Relaxed structures: Si/Si0.1875Ge0.71875Sn0.09375 on Ge0.99Sn0.01(001)

Each layer is strained to the substrate's lattice, and an alloy is one quasirandom cell.

Bulk Si0.1875Ge0.71875Sn0.09375, strained in its (001) plane (23 Ge, 6 Si and 3 Sn atoms), relaxed in r2SCAN+rVV10:
32
Lattice="8.003 0 0 0 8.003 0 0 0 11.4332" pbc="T T T"
Ge 4.077 0.021 0.689
Ge 7.928 0.015 0.677
Ge 0.016 3.993 0.753
Ge 3.988 3.987 0.761
Ge 6.008 0.003 2.189
Ge 2.019 4.011 2.185
Ge 5.985 4 2.181
Sn 1.994 7.999 2.194
Si 6.004 2.011 3.579
Si 2.016 5.904 3.636
Si 5.984 5.993 3.561
Ge 1.988 2.1 3.654
Si 7.974 2.094 4.909
Ge 7.987 5.902 4.911
Ge 4.017 1.982 5.01
Ge 4.011 6.014 5.011
Sn 0.036 0.029 6.393
Si 3.961 0.011 6.421
Ge 4.006 3.986 6.411
Ge 8 3.959 6.381
Ge 5.887 0.09 7.821
Ge 6.009 3.916 7.764
Ge 2.001 3.995 7.844
Si 2.112 0 7.901
Ge 2.024 1.982 9.283
Ge 5.983 2.031 9.275
Ge 2.025 6.017 9.289
Sn 5.992 5.977 9.272
Ge 4.015 2.032 10.722
Ge 7.993 2.011 10.693
Ge 0.074 5.997 10.765
Ge 3.938 5.978 10.799

A superlattice of the two layers (34 Ge, 58 Si and 4 Sn atoms), relaxed in r2SCAN:
96
Lattice="8.003 0 0 0 8.003 0 0 0 32.9229" pbc="T T T"
Si 7.99 0.016 0.615
Si 7.967 3.981 0.65
Si 4.014 7.993 0.628
Si 4.035 4.007 0.668
Si 1.998 0.002 1.926
Si 1.997 3.997 1.934
Si 6.005 4.007 1.995
Si 6.004 7.996 1.952
Si 2.001 1.998 3.258
Si 6 1.992 3.279
Si 1.995 6.003 3.251
Si 6.006 6.01 3.288
Si 0.003 1.997 4.585
Si 3.997 1.997 4.586
Si 0.006 6.006 4.59
Si 3.994 6.006 4.581
Si 0.003 0.001 5.906
Si 0.002 4.001 5.901
Si 3.998 4.003 5.898
Si 3.995 8.002 5.903
Si 2 0.001 7.22
Si 6 0 7.218
Si 2.001 4.002 7.219
Si 6 4.003 7.217
Si 2 2 8.532
Si 5.999 2.001 8.537
Si 2 6.006 8.534
Si 6 6.003 8.538
Si 0.003 2.001 9.849
Si 3.995 2 9.852
Si 0.002 6.005 9.851
Si 3.995 6.007 9.855
Si 0.001 0.003 11.171
Si 3.996 0.004 11.179
Si 0.007 4.002 11.162
Si 3.99 4.002 11.163
Si 1.994 0.003 12.503
Si 6.004 0.006 12.487
Si 1.998 4.003 12.501
Si 6 4.001 12.45
Si 1.994 2.003 13.829
Si 6.004 2.026 13.786
Si 1.996 6.005 13.827
Si 6.001 5.983 13.77
Si 4.021 2.013 15.111
Si 7.978 2.025 15.13
Si 4.03 5.997 15.104
Si 7.969 5.986 15.113
Ge 4.097 0.001 16.441
Ge 7.899 7.998 16.433
Ge 4.016 4.008 16.484
Ge 7.984 4.015 16.534
Ge 2.027 4.039 17.917
Sn 1.992 7.97 17.929
Ge 6.003 0.004 17.975
Ge 5.97 4.001 17.971
Si 5.978 5.995 19.345
Si 6 2.011 19.361
Ge 1.991 2.1 19.372
Si 2.02 5.902 19.407
Si 7.987 2.093 20.666
Ge 7.989 5.902 20.684
Ge 4.003 1.98 20.774
Ge 4.008 6.017 20.79
Sn 0.042 0.032 22.169
Si 3.956 0.014 22.197
Ge 0.003 3.954 22.151
Ge 4.001 3.983 22.182
Ge 6.009 3.913 23.536
Ge 5.883 0.091 23.598
Ge 2.003 3.994 23.623
Si 2.117 0 23.684
Ge 2.031 1.983 25.066
Ge 5.981 2.033 25.058
Ge 2.033 6.015 25.074
Sn 5.989 5.973 25.058
Ge 4.016 2.038 26.519
Ge 7.997 2.005 26.469
Ge 0.081 5.999 26.548
Ge 3.938 5.966 26.605
Ge 4.078 0.022 27.913
Ge 7.939 0.018 27.898
Ge 0.026 3.986 27.957
Ge 3.983 3.979 28.028
Sn 2 0.008 29.431
Ge 6.014 0.003 29.402
Ge 1.985 3.995 29.447
Ge 6.024 3.995 29.407
Si 6.037 2.002 30.801
Si 6.011 5.997 30.772
Ge 1.97 2.087 30.944
Si 1.997 5.913 30.868
Ge 4.063 2.018 32.225
Si 7.947 2.015 32.233
Ge 4.027 5.978 32.183
Ge 7.982 5.983 32.191
